Relaxed point defects in Y7Co6Al5 (C2/m)

Each is one defect in a periodic cell, named by the atoms that it adds and removes. Nearby atoms may have rearranged, and its site needn't be the most stable one. Unless it was free, the lattice is the bulk crystal's, which may come from another functional.

One Y vacancy (Al40Co48Y55, net moment 0.2 μB), relaxed in r2SCAN:
143
Lattice="-0.0149 10.7944 -0.0177 -9.5334 -5.3843 0.1227 -1.8164 -0.0417 26.7714" pbc="T T T"
Al -2.376 1.359 0.047
Al -2.388 9.443 0.032
Al -7.152 -4.023 0.095
Al -4.757 -2.671 0.074
Al -4.762 2.688 0.067
Al -7.164 4.046 0.086
Al -9.532 5.41 0.117
Y -4.733 0.011 1.743
Y -9.508 -2.693 1.797
Y -9.518 2.729 1.789
Al -1.422 5.401 2.341
Al -6.287 -2.681 2.432
Al -1.514 0.005 2.396
Al -6.295 2.716 2.424
Y -3.24 7.92 2.932
Y -3.229 2.888 2.954
Y -7.745 5.419 2.982
Y -7.882 0.017 3.089
Co -5.444 1.132 4.225
Co -0.671 1.558 4.183
Co -0.718 3.83 4.157
Co -0.714 6.945 4.171
Co -0.695 9.219 4.165
Co -5.42 -1.146 4.25
Co -5.417 4.236 4.326
Co -5.424 6.575 4.322
Y -2.962 0 5.186
Y -7.728 -2.705 5.28
Y -7.733 2.726 5.276
Y -2.946 5.392 5.303
Al -4.513 2.695 6.034
Al -9.286 5.404 6.046
Al -4.515 8.1 6.033
Al -9.284 0.006 6.078
Y -1.33 8.105 6.745
Y -6.099 0.007 6.809
Y -1.324 2.679 6.75
Y -6.112 5.393 6.804
Co -8.38 -3.839 7.947
Co -8.382 -1.551 7.925
Co -3.608 -1.155 7.876
Co -3.62 1.134 7.86
Co -8.37 1.565 7.95
Co -8.407 3.852 7.92
Co -3.614 4.246 7.899
Co -3.63 6.535 7.876
Y -1.139 -0.01 8.931
Y -1.145 5.388 8.92
Y -5.908 -2.707 8.994
Y -5.912 2.697 8.988
Al -2.719 2.684 9.707
Al -2.729 8.088 9.696
Al -7.485 -0.004 9.767
Al -7.499 5.392 9.761
Y -9.061 -2.703 10.537
Y -4.293 -0.011 10.477
Y -9.068 2.693 10.532
Y -4.301 5.385 10.481
Co -1.822 1.117 11.526
Co -1.834 6.52 11.515
Co -1.822 9.635 11.544
Co -6.593 -1.575 11.584
Co -6.579 1.545 11.612
Co -6.601 3.823 11.578
Co -1.813 4.239 11.552
Co -6.592 6.941 11.601
Y -8.877 -0.011 12.726
Y -4.111 2.68 12.667
Y -8.886 5.388 12.718
Y -4.12 8.082 12.657
Al -5.685 -0.015 13.44
Al -0.918 2.677 13.378
Al -5.693 5.382 13.433
Al -0.926 8.074 13.369
Y -2.5 5.376 14.145
Y -7.259 -2.713 14.215
Y -2.492 -0.021 14.155
Y -7.266 2.684 14.206
Co -9.556 -4.269 15.33
Co -4.789 -1.575 15.269
Co -9.563 1.13 15.32
Co -4.779 1.545 15.294
Co -4.796 3.823 15.261
Co -9.554 4.247 15.343
Co -4.786 6.941 15.287
Co -9.546 -1.149 15.354
Y -2.311 2.673 16.34
Y -2.319 8.069 16.33
Y -7.077 -0.02 16.4
Y -7.086 5.378 16.391
Al -3.885 -0.027 17.113
Al -3.893 5.37 17.107
Al -8.65 -2.718 17.175
Al -8.658 2.678 17.164
Y -5.468 2.673 17.891
Y -10.241 5.377 17.94
Y -5.475 8.067 17.884
Y -10.229 -0.02 17.951
Co -2.981 1.521 18.949
Co -3 3.805 18.928
Co -2.989 6.916 18.943
Co -3.006 9.2 18.915
Co -7.741 -1.174 19.017
Co -7.761 1.111 18.989
Co -7.753 4.222 19.002
Co -7.773 6.506 18.978
Y -10.036 -2.725 20.128
Y -5.271 -0.033 20.069
Y -10.042 2.673 20.118
Y -5.284 5.364 20.072
Al -2.083 -0.035 20.794
Al -2.093 5.362 20.788
Al -6.847 -2.736 20.871
Al -6.853 2.678 20.861
Y -8.408 -0.032 21.649
Y -3.655 2.668 21.584
Y -8.422 5.367 21.635
Y -3.659 8.051 21.573
Co -5.927 1.113 22.637
Co -10.675 -3.853 22.716
Co -10.706 -1.586 22.679
Co -5.902 -1.15 22.666
Co -10.684 1.556 22.695
Co -10.702 3.823 22.681
Co -5.95 4.254 22.699
Co -5.971 6.502 22.669
Y -3.43 -0.045 23.786
Y -3.467 5.35 23.802
Y -8.178 -2.767 23.886
Y -8.184 2.69 23.874
Al -5.076 8.04 24.442
Al -9.819 -0.034 24.486
Al -5.07 2.676 24.452
Al -9.83 5.363 24.496
Y -6.577 -0.038 25.138
Y -1.818 2.649 25.075
Y -1.825 8.054 25.064
Y -6.578 5.358 25.365
Al -8.95 -1.374 26.847
Al -8.954 1.315 26.844
Al -4.16 4.008 26.788
Al -4.162 6.709 26.782
Al -11.318 -0.027 26.866
